Relaxed structures: Si0.03125Ge0.875Sn0.09375/Si0.75Ge0.25 on Ge0.96875Sn0.03125(001)

Each layer is strained to the substrate's lattice, and an alloy is one quasirandom cell.

Bulk Si0.03125Ge0.875Sn0.09375, strained in its (001) plane (28 Ge, 1 Si and 3 Sn atoms), relaxed in r2SCAN+rVV10:
32
Lattice="8.0299 0 0 0 8.0299 0 0 0 11.5387" pbc="T T T"
Ge 0.018 3.998 0.749
Ge 3.997 3.995 0.748
Si 0.033 0.011 0.764
Ge 3.984 0.013 0.765
Ge 6.05 -0.001 2.14
Ge 6.006 4.014 2.143
Ge 1.98 0.018 2.158
Ge 2.024 3.999 2.167
Ge 2.019 2.001 3.553
Ge 6.011 2.018 3.574
Ge 2.018 6.031 3.551
Ge 6.01 6.011 3.574
Ge 0.031 2.071 4.924
Ge 0.016 5.959 4.944
Ge 3.98 1.99 4.999
Ge 3.996 6.047 5.018
Ge 0.109 4.002 6.375
Ge 3.915 4.006 6.387
Sn 0.01 0.013 6.478
Ge 3.988 0.02 6.481
Sn 6.034 3.935 7.848
Ge 5.925 0.092 7.944
Ge 2.007 4.013 7.927
Ge 2.087 8.026 8.02
Ge 2.019 2.017 9.402
Ge 2.024 6.006 9.414
Ge 6.011 1.949 9.48
Sn 6.018 6.089 9.483
Ge 0.018 1.963 10.864
Ge 3.998 2.007 10.861
Ge 3.917 6.015 10.941
Ge 0.107 6.06 10.943

Bulk Si0.75Ge0.25, strained in its (001) plane (8 Ge and 24 Si atoms), relaxed in r2SCAN+rVV10:
32
Lattice="8.0299 0 0 0 8.0299 0 0 0 10.6651" pbc="T T T"
Si 0.025 4.008 0.645
Si 3.991 4.012 0.639
Si 0.003 0.008 0.673
Si 4.012 0.004 0.668
Si 6.014 0.026 1.976
Si 2.012 4.018 1.981
Ge 6.019 3.988 1.967
Si 2.015 8.027 1.989
Si 2.037 2.007 3.289
Si 5.993 1.986 3.316
Si 2.011 6.023 3.312
Ge 6.018 6.045 3.341
Ge 0.004 1.999 4.617
Si 4.01 2.025 4.639
Si 0.033 6.03 4.647
Si 3.981 6.004 4.667
Ge 4.01 0.007 6.005
Ge 0.027 4.034 5.998
Si 3.988 4.008 5.977
Ge 0.005 8.01 6.028
Si 2.037 3.99 7.341
Si 2.012 0.024 7.363
Ge 5.991 4.019 7.359
Si 6.018 8.026 7.381
Si 2.012 2.006 8.674
Si 6.019 1.985 8.701
Ge 2.016 6.023 8.682
Si 6.015 6.045 8.71
Si 0.011 2.004 9.997
Si 4.005 2 10.003
Si 4.033 6.03 10.031
Si 8.012 6.027 10.025

A superlattice of the two layers (54 Ge, 39 Si and 3 Sn atoms), relaxed in r2SCAN:
96
Lattice="8.0299 0 0 0 8.0299 0 0 0 33.3057" pbc="T T T"
Ge 0.001 4.044 0.732
Ge 4.015 4.016 0.656
Si 0 8.002 0.73
Ge 4.017 8.028 0.695
Ge 2.04 4.025 2.108
Ge 5.991 4.022 2.118
Ge 1.989 8.021 2.088
Ge 6.043 8.023 2.129
Ge 2.025 1.998 3.482
Ge 6.007 2.021 3.549
Ge 2.03 6.034 3.527
Ge 6 6.009 3.564
Ge 0.042 2.069 4.886
Ge 0.02 5.958 4.922
Ge 3.972 1.988 4.97
Ge 3.994 6.047 5.014
Ge 0.115 3.997 6.357
Ge 3.912 4 6.376
Sn 0.013 0.016 6.464
Ge 3.987 0.024 6.473
Sn 6.036 3.933 7.84
Ge 5.925 0.094 7.944
Ge 2.008 4.011 7.924
Ge 2.089 8.027 8.02
Ge 2.023 2.019 9.409
Ge 2.028 6.004 9.421
Ge 6.009 1.952 9.489
Sn 6.016 6.086 9.493
Ge 0.022 1.962 10.872
Ge 3.995 2.013 10.886
Ge 3.914 6.007 10.97
Ge 0.112 6.061 10.955
Si 0.042 0.014 12.318
Ge 3.975 0.014 12.33
Ge 0.021 3.994 12.299
Ge 3.993 3.992 12.347
Ge 1.974 0.025 13.746
Ge 6.056 0 13.682
Ge 6.034 4.011 13.721
Ge 1.995 3.99 13.763
Ge 6.033 1.997 15.137
Ge 1.993 6.031 15.14
Ge 6.035 6.03 15.13
Ge 1.996 1.998 15.18
Ge 4.013 6.032 16.545
Ge 4.017 1.998 16.566
Ge 8.026 1.998 16.592
Ge 8.029 6.031 16.582
Si 0.023 4.015 17.928
Si 3.99 4.021 17.901
Si 4.016 8.023 17.932
Si 8.026 0 17.961
Ge 6.013 3.998 19.241
Si 6.009 0.015 19.256
Si 2.015 4.02 19.254
Si 2.018 8.025 19.26
Si 2.039 2.006 20.567
Si 5.987 1.987 20.589
Si 2.013 6.024 20.596
Ge 6.014 6.043 20.633
Ge 0.001 1.999 21.899
Si 4.009 2.025 21.926
Si 0.033 6.03 21.937
Si 3.978 6.005 21.961
Ge 4.009 0.008 23.304
Ge 0.027 4.033 23.291
Si 3.987 4.007 23.272
Ge 0.004 8.011 23.325
Si 2.037 3.989 24.641
Si 2.012 0.027 24.668
Ge 5.99 4.019 24.659
Si 6.016 8.027 24.686
Si 2.013 2.009 25.983
Si 6.017 1.988 26.011
Ge 2.018 6.022 25.991
Si 6.013 6.044 26.021
Si 0.011 2.008 27.307
Si 4.004 2.003 27.322
Si 8.012 6.024 27.337
Si 4.033 6.029 27.353
Si 0.006 0.011 28.643
Si 0.025 4.008 28.63
Si 3.99 4.012 28.64
Si 4.009 0.006 28.657
Si 2.005 0 29.977
Si 6.025 0.031 29.953
Si 2.004 4.018 29.983
Ge 6.027 3.986 29.966
Si 2.024 2.001 31.294
Si 6.006 1.976 31.315
Si 1.999 6.031 31.314
Ge 6.032 6.058 31.323
Si 4.013 1.995 32.619
Si 3.992 6.034 32.632
Ge 0.002 1.977 32.664
Si 0.024 6.053 32.678
